Relaxed surfaces of TiNb2 (Fmmm)

Miller indices refer to the conventional cell with roughly a = 3.3 Å, b = 4.6 Å, c = 13.9 Å. A slab's termination, or an adsorbate's site, needn't be the most stable one. Unless it was free, the lattice is the bulk crystal's, which may come from another functional.

A (010) slab (20 Nb and 10 Ti atoms), relaxed in r2SCAN+rVV10:
30
Lattice="6.6115 0 0 -1.6309 7.1177 0 0 0 23.7412" pbc="T T F"
Ti 3.154 0.004 7.387
Ti 6.46 0.004 7.387
Nb 1.502 2.441 7.472
Nb 4.808 2.441 7.472
Nb -0.131 4.685 7.472
Nb 3.175 4.685 7.472
Ti 1.501 0.004 9.564
Ti 4.807 0.004 9.564
Nb -0.146 2.37 9.632
Nb 3.159 2.37 9.632
Nb 1.517 4.756 9.632
Nb 4.823 4.756 9.632
Ti 3.153 0.003 11.871
Ti 6.459 0.003 11.871
Nb 1.509 2.327 11.87
Nb 4.815 2.327 11.87
Nb -0.139 4.798 11.871
Nb 3.166 4.798 11.871
Nb -0.147 2.369 14.109
Nb 3.159 2.369 14.109
Nb 1.516 4.755 14.109
Nb 4.822 4.755 14.109
Ti 1.5 0.003 14.177
Ti 4.806 0.003 14.177
Nb 1.501 2.44 16.27
Nb 4.807 2.44 16.27
Nb -0.132 4.684 16.27
Nb 3.174 4.684 16.27
Ti 3.152 0.003 16.355
Ti 6.458 0.003 16.355
